Relaxed point defects in Ta2GaN (P63/mmc)

Each is one defect in a periodic cell, named by the atoms that it adds and removes. Nearby atoms may have rearranged, and its site needn't be the most stable one. Unless it was free, the lattice is the bulk crystal's, which may come from another functional.

Zn in place of one Ta atom (Ga24N24Ta47Zn), relaxed in r2SCAN:
96
Lattice="-8.8635 -5.1173 0 8.8635 -5.1173 0 0 0 14.4087" pbc="T T T"
N -4.437 -7.667 0.004
N -1.476 -7.675 0.002
N 1.48 -7.675 0.002
N 4.441 -7.667 0.004
N -8.861 -5.117 0.002
N -5.904 -5.118 0.002
N -2.963 -5.114 0.004
N 0.002 -5.113 0.002
N 2.967 -5.114 0.004
N 5.908 -5.118 0.002
N -1.472 -2.568 0.004
N 1.476 -2.568 0.004
Ta -1.471 -9.378 1.389
Ta 1.476 -9.379 1.389
Ta -2.955 -6.82 1.393
Ta 0.002 -6.827 1.389
Ta 2.96 -6.82 1.393
Ta -4.433 -4.259 1.388
Ta -1.477 -4.269 1.388
Ta 1.482 -4.269 1.388
Ta 4.438 -4.259 1.388
Ta -2.947 -1.704 1.388
Ta 0.002 -1.708 1.393
Ta 2.951 -1.704 1.388
Ga -2.944 -8.526 3.601
Ga 0.003 -8.527 3.602
Ga 2.949 -8.526 3.601
Ga -7.389 -5.963 3.601
Ga -4.448 -5.958 3.594
Ga -1.472 -5.976 3.601
Ga 1.477 -5.976 3.601
Ga 4.453 -5.958 3.594
Ga 7.394 -5.963 3.601
Ga -2.952 -3.41 3.598
Ga 0.003 -3.431 3.594
Ga 2.957 -3.41 3.598
Ta -1.455 -9.369 5.826
Ta 1.461 -9.369 5.826
Ta -2.983 -6.803 5.794
Ta 0.003 -6.843 5.826
Ta 2.989 -6.803 5.795
Ta -4.441 -4.252 5.808
Ta -1.477 -4.278 5.808
Ta 1.483 -4.278 5.808
Ta 4.447 -4.252 5.808
Ta -2.936 -1.698 5.808
Ta 0.003 -1.74 5.794
Ta 2.942 -1.699 5.808
N -1.516 -7.65 7.13
N 1.522 -7.65 7.13
N 0.003 -0.047 7.13
N -5.903 -5.117 7.195
N -2.956 -5.106 7.197
N 0.003 -5.112 7.195
N 2.962 -5.106 7.198
N 5.909 -5.117 7.195
N -4.418 -2.557 7.198
N -1.48 -2.565 7.198
N 1.486 -2.566 7.197
N 4.424 -2.557 7.198
Ta -2.893 -8.508 8.573
Ta 2.899 -8.508 8.573
Ta -4.425 -5.97 8.593
Ta -1.461 -6.028 8.573
Ta 1.467 -6.028 8.573
Ta 4.431 -5.97 8.594
Ta -7.429 -5.927 8.573
Ta 7.435 -5.927 8.573
Ta -2.952 -3.41 8.585
Ta 0.003 -3.406 8.593
Ta 2.957 -3.41 8.585
Zn 0.003 -8.527 9.093
Ga -2.902 -6.85 10.798
Ga 2.908 -6.85 10.798
Ga -4.426 -4.261 10.794
Ga -1.478 -4.261 10.794
Ga 1.483 -4.261 10.794
Ga 4.43 -4.261 10.794
Ga -2.952 -1.709 10.794
Ga 2.957 -1.709 10.794
Ga 0.003 -1.647 10.798
Ga 0.003 -6.746 10.862
Ga -7.318 -4.301 10.862
Ga 7.322 -4.302 10.862
Ta 0.002 -8.528 12.995
Ta -4.427 -5.971 13.006
Ta -1.485 -5.96 13.037
Ta 1.49 -5.96 13.037
Ta 4.432 -5.971 13.006
Ta -5.894 -3.406 13.037
Ta -2.952 -3.41 13.017
Ta 0.002 -3.408 13.006
Ta 2.957 -3.411 13.017
Ta 5.899 -3.406 13.037
Ta -1.478 -0.865 13.037
Ta 1.482 -0.865 13.037

Zn in place of one Ga atom (Ga23N24Ta48Zn), relaxed in r2SCAN:
96
Lattice="-8.8635 -5.1173 0 8.8635 -5.1173 0 0 0 14.4087" pbc="T T T"
N -2.954 -5.117 0.001
N 2.954 -5.117 0.001
N -4.432 -2.559 0.001
N -1.478 -2.559 0.001
N 1.478 -2.559 0.001
N 4.432 -2.559 0.001
Ta -2.95 -6.826 1.389
Ta 0 -6.821 1.375
Ta 2.95 -6.826 1.389
Ta -7.385 -4.265 1.375
Ta -4.429 -4.266 1.393
Ta -1.477 -4.262 1.393
Ta 1.477 -4.262 1.393
Ta 4.429 -4.266 1.393
Ta 7.385 -4.265 1.375
Ta -2.957 -1.707 1.393
Ta 0 -1.7 1.389
Ta 2.957 -1.707 1.393
Ga -2.906 -8.538 3.602
Zn 0 -8.529 3.602
Ga 2.906 -8.538 3.602
Ga -4.422 -5.976 3.602
Ga -1.445 -6.008 3.602
Ga 1.445 -6.008 3.602
Ga 4.422 -5.976 3.602
Ga -7.402 -5.923 3.602
Ga 7.402 -5.923 3.602
Ga -2.955 -3.412 3.602
Ga 0 -3.4 3.602
Ga 2.955 -3.412 3.602
Ta -2.95 -6.826 5.815
Ta 0 -6.821 5.83
Ta 2.95 -6.826 5.815
Ta -7.385 -4.265 5.83
Ta -4.429 -4.266 5.811
Ta -1.477 -4.262 5.811
Ta 1.477 -4.262 5.811
Ta 4.429 -4.266 5.811
Ta 7.385 -4.265 5.83
Ta -2.957 -1.707 5.811
Ta 0 -1.7 5.815
Ta 2.957 -1.707 5.811
N -1.479 -7.675 7.213
N 1.479 -7.675 7.213
N -5.904 -5.12 7.208
N -2.954 -5.117 7.203
N 0 -5.111 7.208
N 2.954 -5.117 7.203
N 5.904 -5.12 7.208
N -4.432 -2.559 7.203
N -1.478 -2.559 7.203
N 1.478 -2.559 7.203
N 4.432 -2.559 7.203
N 0 -0.002 7.213
Ta 0 -8.529 8.599
Ta -4.43 -5.971 8.595
Ta -1.477 -5.968 8.596
Ta 1.477 -5.968 8.596
Ta 4.43 -5.971 8.595
Ta -5.908 -3.413 8.596
Ta -2.955 -3.412 8.594
Ta 0 -3.41 8.595
Ta 2.955 -3.412 8.594
Ta 5.908 -3.413 8.596
Ta -1.479 -0.853 8.596
Ta 1.479 -0.853 8.596
Ga -2.953 -6.824 10.807
Ga 0 -6.821 10.807
Ga 2.953 -6.824 10.807
Ga -7.385 -4.265 10.807
Ga -4.43 -4.266 10.807
Ga -1.477 -4.262 10.807
Ga 1.477 -4.262 10.807
Ga 4.43 -4.266 10.807
Ga 7.385 -4.265 10.807
Ga -2.957 -1.707 10.807
Ga 0 -1.704 10.807
Ga 2.957 -1.707 10.807
Ta 0 -8.529 13.014
Ta -4.43 -5.971 13.018
Ta -1.477 -5.968 13.017
Ta 1.477 -5.968 13.017
Ta 4.43 -5.971 13.018
Ta -5.908 -3.413 13.017
Ta -2.955 -3.412 13.019
Ta 0 -3.41 13.018
Ta 2.955 -3.412 13.019
Ta 5.908 -3.413 13.017
Ta -1.479 -0.853 13.017
Ta 1.479 -0.853 13.017
N -1.479 -7.675 14.4
N 1.479 -7.675 14.4
N -5.904 -5.12 14.405
N 0 -5.111 14.405
N 5.904 -5.12 14.405
N 0 -0.002 14.4

Zn in place of one N atom (Ga24N23Ta48Zn), relaxed in r2SCAN:
96
Lattice="-8.8635 -5.1173 0 8.8635 -5.1173 0 0 0 14.4087" pbc="T T T"
N -1.493 -7.648 0
N 1.493 -7.648 0
N -5.877 -5.117 0
N -2.955 -5.117 0
N 0 -5.117 0
N 2.955 -5.117 0
N 5.877 -5.117 0
N -4.432 -2.559 0
N -1.493 -2.587 0
N 1.493 -2.587 0
N 4.432 -2.559 0
Zn 0 0 0
Ta 0 -6.85 1.393
Ta -2.989 -6.803 1.39
Ta 2.989 -6.803 1.39
Ta -1.478 -4.305 1.39
Ta 1.478 -4.305 1.39
Ta -4.397 -4.245 1.39
Ta 4.397 -4.245 1.39
Ta -2.931 -1.692 1.393
Ta 2.931 -1.692 1.393
Ta -7.262 -4.193 1.479
Ta 7.262 -4.193 1.479
Ta 0 -1.849 1.479
Ga 0 -8.533 3.616
Ga -4.45 -5.954 3.608
Ga -1.482 -5.994 3.608
Ga 1.482 -5.994 3.608
Ga 4.45 -5.954 3.608
Ga 0 -3.483 3.629
Ga -5.847 -3.376 3.629
Ga -2.931 -3.404 3.608
Ga 2.931 -3.404 3.608
Ga 5.847 -3.376 3.629
Ga -1.474 -0.851 3.616
Ga 1.474 -0.851 3.616
Ta -2.961 -6.82 5.82
Ta 0 -6.83 5.822
Ta 2.961 -6.82 5.82
Ta -7.383 -4.263 5.813
Ta -4.426 -4.26 5.82
Ta -1.476 -4.271 5.82
Ta 1.476 -4.271 5.82
Ta 4.426 -4.26 5.82
Ta 7.383 -4.263 5.813
Ta -2.948 -1.702 5.822
Ta 0 -1.709 5.813
Ta 2.948 -1.702 5.822
N -1.479 -7.674 7.204
N 1.479 -7.674 7.204
N -5.906 -5.117 7.204
N -2.955 -5.117 7.204
N 0 -5.117 7.204
N 2.955 -5.117 7.204
N 5.906 -5.117 7.204
N -4.432 -2.559 7.204
N -1.479 -2.561 7.204
N 1.479 -2.561 7.204
N 4.432 -2.559 7.204
N 0 0 7.204
Ta 0 -8.526 8.596
Ta -4.426 -5.975 8.589
Ta -1.476 -5.963 8.589
Ta 1.476 -5.963 8.589
Ta 4.426 -5.975 8.589
Ta -5.915 -3.415 8.587
Ta -2.961 -3.414 8.589
Ta 0 -3.405 8.587
Ta 2.961 -3.414 8.589
Ta 5.915 -3.415 8.587
Ta -1.48 -0.855 8.596
Ta 1.48 -0.855 8.596
Ga -2.931 -6.831 10.801
Ga 0 -6.751 10.779
Ga 2.931 -6.831 10.801
Ga -7.39 -4.267 10.793
Ga -4.45 -4.281 10.801
Ga 4.45 -4.281 10.801
Ga 7.39 -4.267 10.793
Ga -1.482 -4.241 10.801
Ga 1.482 -4.241 10.801
Ga -3.017 -1.742 10.779
Ga 0 -1.702 10.793
Ga 3.017 -1.742 10.779
Ta 0 -8.385 12.93
Ta -1.601 -0.925 12.93
Ta 1.601 -0.925 12.93
Ta -4.397 -5.99 13.019
Ta 4.397 -5.99 13.019
Ta -1.478 -5.93 13.019
Ta 1.478 -5.93 13.019
Ta -5.932 -3.425 13.015
Ta -2.989 -3.432 13.019
Ta 0 -3.385 13.015
Ta 2.989 -3.432 13.019
Ta 5.932 -3.425 13.015
